Crystal record: K2Li2TiS4 (C222)

K2Li2TiS4 was built from K2Li2ZrTe4 (C222; itself a constructed crystal) by replacing Zr by Ti, then replacing Te by S.

We optimised the atoms and lattice with plane-wave r2SCAN in our DFT code, keeping the symmetry. For comparison we relaxed it with the hybrid HSE06 (VASP), PBEsol (our DFT code) and r2SCAN+D3(BJ)+SOC (our DFT code).

Computing times, on virtual CPUs of a shared AMD EPYC server
Method | k-points | One run
r2SCAN (our DFT code) | 4×4×4 | 36 s on 1 CPU
PBEsol (our DFT code) | 4×4×4 | 22 s on 1 CPU
SCAN+rVV10 (VASP) | 4×4×4 | not given
r2SCAN+D3(BJ)+SOC (our DFT code) | 4×4×4 | 54 s on 1 CPU
RS-DDH+SOC (our DFT code) | 3×3×2 | 2.5 min on 2 CPUs
HSE06 (VASP) | 3×3×3 | not given
One run is the wall time to compute the 9-atom cell from scratch, at fixed geometry with those k-points, plus any analysis of its bands, orbitals and charges, which differs between methods. One run of RS-DDH+SOC (our DFT code) leaves out the run for its permittivity. Semilocal runs correct the energies, forces and stresses of HSE06 (VASP) for a coarse k-mesh, and a single run's time leaves them out.

The formation energy's elemental references include the S8 molecule. The HSE06 k-mesh is coarse, which can put its gap about 0.05 eV off.

Property | r2SCAN | HSE06 | PBEsol | r2SCAN+D3(BJ)+SOC
Band gap (eV) | 2.59 | 3.44 | 2.20 | 2.53
Formation energy (eV/atom) | −1.595 | −1.489 | −1.390 | −1.643
Volume per atom (Å³) | 24.20 | 24.44 | 23.44 | 23.27
Harmonic-mean hole mass (m_e) | 1.11 | 1.06 | 1.03 | 1.05
Mean electronic permittivity | 3.59 | n/a | 3.94 | n/a
Highest TO phonon at Γ (cm⁻¹) | 508 | n/a | 506 | n/a

In r2SCAN the gap is direct; the valence edge is mainly S p; the conduction edge is mainly Ti d.

At 0 K, r2SCAN finds no imaginary vibration at the zone centre, though PBEsol finds almost no stiffness against one strain.

Orthorhombic, C222 (No. 21), with a = 5.856 Å, b = 12.774 Å, c = 5.823 Å
Li 2a (0, 0, 0), 2c (0, 1/2, 1/2)
K 4k (1/4, 1/4, 0.259)
Ti 2b (0, 1/2, 0)
S 8l (0.224, 0.6009, 0.225)